Relaxed structures: InAs/In0.1875Al0.5Ga0.3125As0.25Sb0.75 on InP(001)

Each layer is strained to the substrate's lattice, and an alloy is one quasirandom cell.

A superlattice of the two layers (Al12As29Ga7In29Sb19), relaxed in r2SCAN:
96
Lattice="8.3226 0 0 0 8.3226 0 0 0 37.8106" pbc="T T T"
In 0.026 8.233 0.833
In 4.17 4.217 0.88
In 8.312 4.243 0.854
In 4.135 8.252 0.852
As 2.072 4.197 2.43
As 6.249 4.189 2.443
As 2.075 8.276 2.443
As 6.247 8.28 2.393
In 2.074 2.08 3.966
In 6.247 2.06 3.961
In 2.079 6.232 4.049
In 6.242 6.25 4.032
As 4.162 2.075 5.541
As 8.32 2.075 5.553
As 4.165 6.241 5.601
As 8.317 6.241 5.604
In 4.159 0.014 7.146
In 4.162 4.143 7.143
In 8.319 4.145 7.147
In -0.001 0.011 7.151
As 2.081 0.005 8.72
As 6.239 0.005 8.718
As 2.081 4.156 8.719
As 6.24 4.155 8.719
In 2.079 2.079 10.296
In 6.241 2.081 10.291
In 2.081 6.244 10.29
In 6.239 6.242 10.285
As 4.163 2.079 11.86
As 8.318 2.079 11.862
As 4.163 6.248 11.867
As 8.318 6.248 11.863
In 4.174 0.009 13.441
In 8.308 0.006 13.441
In 4.159 4.158 13.426
In 8.321 4.161 13.427
As 2.08 0.019 14.992
As 6.241 0.017 15.041
As 2.08 4.151 14.995
As 6.239 4.155 14.997
In 2.082 6.249 16.531
In 2.074 2.083 16.585
In 6.245 2.111 16.614
In 6.238 6.224 16.571
As 0.017 6.239 18.127
As 4.141 6.239 18.137
As 0.012 2.108 18.203
As 4.146 2.104 18.201
Ga 0.068 4.208 19.543
Al 4.07 4.2 19.525
Al 4.159 8.307 19.481
Al 8.321 8.305 19.475
Sb 6.239 4.248 21.028
As 2.078 4.254 20.967
Sb 2.075 8.249 21.058
Sb 6.245 8.227 21.075
In 2.075 2.215 22.6
Al 2.067 6.103 22.571
In 6.251 2.1 22.717
Ga 6.261 6.207 22.733
Sb 4.118 6.173 24.224
Sb 0.049 6.183 24.285
Sb 0.037 2.14 24.446
Sb 4.129 2.143 24.427
Ga 0.056 8.292 25.84
Al 4.124 8.268 25.798
Ga 0.018 4.196 26.028
Ga 4.154 4.218 25.986
As 6.228 4.235 27.344
Sb 6.241 8.242 27.338
As 2.108 4.157 27.424
Sb 2.103 0.011 27.452
Al 2.09 6.125 28.865
Al 6.242 6.116 28.872
Al 2.171 2.205 28.954
In 6.161 2.18 28.969
Sb 0.013 6.177 30.449
As 4.049 2.153 30.548
Sb 4.157 6.198 30.454
Sb 0.097 2.146 30.573
Al 4.134 0.09 31.895
Al 0.008 8.283 32.006
Al 4.056 4.106 32.06
Ga 0.092 4.21 32.165
Sb 6.202 8.263 33.523
As 2.109 4.236 33.569
Sb 6.219 4.203 33.585
Sb 2.107 8.237 33.551
Al 2.107 6.13 35.121
In 2.08 2.161 35.161
Ga 6.205 6.245 35.196
In 6.252 2.051 35.284
Sb 0.009 6.225 36.71
Sb 4.14 6.218 36.774
Sb 0.043 2.088 36.997
Sb 4.128 2.087 36.99
